Relaxed structures from a DFT study of S at the asymmetric 52.2° grain boundary (3 -4 0)/(2 -11 10) (Σ75) in CsCl-type RuAl

They can include metastable forms and reference structures, such as a clean host or a free molecule. Learned potentials proposed many of the starting structures, and made any amorphous part.

The guest in the perfect crystal (Al72Ru72S), relaxed in r2SCAN:
145
Lattice="13.3405 0 0 -6.6703 11.9321 0 -2.6681 5.9661 12.0065" pbc="T T T"
Ru 0.01 5.942 0.009
Ru 6.693 5.985 0.007
Ru 0.026 8.935 0.007
Ru 6.678 8.975 0.009
Al 4.717 1.499 0.617
S 1.339 1.494 0.673
Al 11.302 1.489 0.727
Al -2.044 4.509 0.691
Al 4.72 4.512 0.652
Al -1.996 7.46 0.672
Al 4.674 7.46 0.672
Al -1.948 10.411 0.653
Al 4.628 10.408 0.692
Ru 9.32 2.988 1.349
Ru 2.67 5.945 1.334
Ru 9.322 5.985 1.337
Ru 2.655 8.934 1.337
Ru -4.002 8.978 1.335
Ru 2.65 11.926 1.349
Ru 2.742 3.064 1.368
Ru -3.926 11.86 1.369
Al 7.324 1.495 2.008
Al 7.326 4.479 2.011
Al 0.666 7.441 2.007
Al 7.337 7.479 2.008
Al 0.654 10.441 2.008
Al 0.639 4.487 2.061
Al 7.312 10.432 2.064
Al 0.387 1.492 2.546
Ru -1.423 3.037 2.716
Ru 5.315 2.985 2.659
Ru -1.349 5.977 2.681
Ru 5.342 5.98 2.677
Ru -1.328 8.942 2.672
Ru 5.323 8.941 2.688
Ru -1.356 11.944 2.657
Ru 5.25 11.876 2.722
Al 9.954 4.51 3.349
Al -3.347 7.469 3.33
Al 3.326 7.451 3.336
Al 3.348 4.508 3.382
Al -3.324 10.416 3.378
Al 3.287 10.407 3.354
Al -3.357 13.433 3.394
Al 3.295 13.42 3.356
Ru 7.986 2.988 4.008
Ru 1.333 5.974 4.021
Ru 7.985 5.98 4.009
Ru 1.319 8.941 4.005
Ru 7.999 8.945 4.025
Ru 1.316 11.93 4.007
Ru 1.346 3.038 4.095
Ru -5.324 11.883 4.098
Al -0.688 4.488 4.692
Al 5.998 4.474 4.669
Al -0.674 7.454 4.671
Al 6.001 7.465 4.685
Al 5.991 10.425 4.709
Al -0.68 10.453 4.654
Al -0.676 13.431 4.665
Al 5.942 13.419 4.798
Ru 10.642 2.989 5.342
Ru -2.681 5.973 5.332
Ru -2.665 8.942 5.337
Ru 3.999 8.944 5.347
Ru -2.669 11.942 5.344
Ru 4.009 2.992 5.356
Ru 4.016 5.981 5.351
Ru 3.978 11.917 5.355
Al 2.025 4.502 6.048
Al 8.661 4.481 6.004
Al 2.007 7.461 6.008
Al 8.671 7.458 6.01
Al -4.652 10.417 6.049
Al 1.995 10.439 6.004
Al -4.664 13.43 6.04
Al 1.992 13.423 6.001
Ru -0.001 8.966 6.643
Ru 0.002 5.96 6.656
Ru 6.674 5.967 6.677
Ru 6.677 8.945 6.691
Ru 0.003 11.941 6.66
Ru 6.68 11.919 6.708
Ru -6.663 14.926 6.694
Ru 0.006 14.919 6.673
Al -2.016 4.452 7.302
Al 4.689 4.473 7.347
Al -1.996 7.455 7.31
Al 4.687 7.463 7.35
Al 4.685 10.447 7.347
Al -2.009 10.468 7.302
Al -1.991 13.428 7.341
Al 4.672 13.425 7.342
Ru 2.708 5.965 8.009
Ru 9.341 5.961 7.994
Ru -3.992 8.944 8.007
Ru 2.701 8.969 7.995
Ru -3.996 11.944 8.014
Ru 2.681 11.942 8.003
Ru -3.979 14.913 8.018
Ru 2.664 14.905 7.999
Al 0.738 7.466 8.553
Al 0.689 10.461 8.642
Al 0.697 4.466 8.659
Al 7.352 4.48 8.681
Al 7.356 7.454 8.686
Al 7.36 10.433 8.697
Al -5.987 13.431 8.679
Al 0.678 13.421 8.666
Ru -1.336 5.915 9.255
Ru 5.364 5.966 9.342
Ru -1.336 9.002 9.253
Ru 5.364 8.955 9.344
Ru -1.32 11.94 9.325
Ru 5.361 11.945 9.345
Ru -1.305 14.906 9.342
Ru 5.347 14.912 9.329
Al -3.304 7.453 9.956
Al 3.384 7.466 9.994
Al -3.336 10.47 9.973
Al 3.393 10.479 9.996
Al -3.314 13.417 10.021
Al 3.354 13.435 10.014
Al -3.274 16.376 10.001
Al 3.332 16.378 9.968
Ru 1.432 5.917 10.634
Ru 1.429 9.01 10.629
Ru 8.035 5.969 10.691
Ru 8.036 8.942 10.694
Ru -5.332 11.944 10.679
Ru 1.357 11.945 10.663
Ru -5.311 14.909 10.669
Ru 1.338 14.906 10.674
Al -0.378 7.461 10.806
Al 6.027 7.458 11.342
Al 6.026 10.444 11.342
Al -0.632 10.454 11.287
Al -0.657 13.407 11.342
Al 6.014 13.445 11.344
Al -7.3 16.399 11.289
Al -0.647 16.407 11.34
Ru 4.03 5.965 12.002
Ru -2.734 9.026 11.982
Ru 4.03 8.959 12.001
Ru 3.938 17.823 11.982

The guest in the perfect crystal (Al72Ru72S), relaxed in r2SCAN:
145
Lattice="13.3405 0 0 -6.6703 11.9321 0 -2.6681 5.9661 12.0065" pbc="T T T"
Al 4.704 4.503 0.65
Al 4.695 7.45 0.645
Al -2.014 7.499 0.625
Al -1.997 10.413 0.613
Al 4.667 10.429 0.639
Al 4.741 1.463 0.65
Al 11.348 1.505 0.652
Al -1.987 4.46 0.677
Ru 2.729 2.954 1.304
Ru 9.367 2.992 1.322
Ru 2.661 5.964 1.302
Ru 9.341 5.979 1.323
Ru 2.711 8.909 1.301
Ru -4.008 8.968 1.315
Ru -3.982 11.919 1.297
Ru 2.693 11.935 1.314
Al 0.534 1.431 1.838
Al 0.801 10.343 1.95
Al 7.398 1.528 1.977
Al 0.63 4.515 1.993
Al 7.367 4.476 1.995
Al 0.684 7.454 1.998
Al 7.366 7.494 1.999
Al 7.349 10.483 2.006
Ru 5.377 2.99 2.641
Ru -1.383 6.044 2.599
Ru 5.397 6.01 2.647
Ru -1.094 11.766 2.595
Ru 5.31 11.917 2.639
Ru -1.321 3.005 2.713
Ru -1.317 8.954 2.652
Ru 5.348 8.961 2.654
Al 9.976 4.495 3.323
Al 3.436 4.684 3.277
Al -3.373 7.505 3.314
Al 3.341 7.461 3.323
Al -3.322 10.419 3.323
Al 3.33 10.414 3.307
Al -2.842 13.021 3.251
Al 3.325 13.432 3.33
S 2.232 2.496 3.365
Ru 8.008 2.991 4.003
Ru 1.299 5.936 4.015
Ru 7.989 5.987 4.005
Ru 1.348 8.921 3.997
Ru 7.999 9.029 3.994
Ru 1.342 11.915 3.984
Ru -5.27 12.192 3.963
Al -0.965 4.763 4.613
Ru 0.769 3.176 4.667
Al 5.98 4.464 4.655
Al -0.686 7.482 4.664
Al 6.021 7.503 4.666
Al -0.637 10.388 4.712
Al 6.007 10.475 4.655
Al 5.8 13.262 4.676
Al -0.634 13.422 4.671
Ru 3.809 2.947 5.159
Ru 10.671 3.005 5.343
Ru 4.031 6.002 5.329
Ru -2.685 8.954 5.337
Ru 4.002 8.961 5.329
Ru 3.926 11.877 5.338
Ru -2.797 6.061 5.359
Ru -2.629 11.885 5.377
Al 8.635 4.465 6.007
Al 2.005 7.457 6.002
Al 8.596 7.52 6.006
Al 1.962 10.41 6.01
Al -4.682 10.476 5.989
Al 1.982 13.435 5.997
Al 2.101 4.65 6.15
Al -4.639 13.317 6.182
Ru -0.051 14.917 6.639
Ru -0.026 5.954 6.661
Ru 6.65 5.971 6.66
Ru 0.006 8.916 6.683
Ru 6.657 8.997 6.669
Ru -0.002 11.931 6.671
Ru 6.648 11.941 6.692
Ru -6.723 14.862 6.891
Al -2.063 4.519 7.326
Al 4.65 4.468 7.31
Al 4.689 7.488 7.333
Al 4.649 10.445 7.349
Al -2.02 13.442 7.315
Al 4.584 13.373 7.328
Al -2.011 7.467 7.352
Al -1.971 10.4 7.352
Ru 9.304 5.988 7.998
Ru 2.669 8.946 8.004
Ru -4.013 8.959 8.004
Ru -3.963 11.88 8.045
Ru 2.637 11.919 8.007
Ru -4.019 14.922 8.019
Ru 2.641 14.916 7.997
Ru 2.708 6.026 8.053
Al 7.32 4.468 8.652
Al 0.703 4.553 8.709
Al 0.657 7.451 8.676
Al 7.322 7.473 8.659
Al 0.658 10.425 8.674
Al 7.333 10.447 8.683
Al -5.954 13.335 8.744
Al 0.65 13.436 8.653
Ru -1.352 5.963 9.333
Ru 5.339 5.967 9.328
Ru -1.332 8.94 9.343
Ru 5.341 8.962 9.335
Ru -1.334 11.935 9.321
Ru 5.324 11.937 9.345
Ru -1.346 14.919 9.316
Ru 5.352 14.916 9.293
Al -3.339 7.468 9.999
Al 3.362 7.482 10.033
Al -3.321 10.425 10.023
Al 3.333 10.443 10.004
Al -3.334 13.422 10.003
Al 3.337 13.432 9.994
Al -3.329 16.406 10.01
Al 3.325 16.39 9.969
Ru 1.358 5.989 10.675
Ru 8.005 5.968 10.652
Ru 1.336 8.947 10.685
Ru 8.007 8.95 10.667
Ru -5.324 11.909 10.7
Ru 1.34 11.938 10.653
Ru -5.342 14.918 10.65
Ru 1.339 14.909 10.655
Al -0.674 7.437 11.313
Al 6.016 7.463 11.329
Al 6.011 10.442 11.336
Al -0.664 10.458 11.311
Al -0.667 13.422 11.306
Al 6.012 13.432 11.326
Al -7.321 16.408 11.312
Al -0.648 16.395 11.32
Ru -2.65 8.968 12.004
Ru 4.023 8.962 11.996
Ru -2.671 11.946 12.001
Ru 4.023 11.947 11.998
Ru -2.652 14.904 11.984
Ru 4.016 14.926 11.993
Ru -2.627 17.88 12.001
Ru 3.99 17.857 11.952
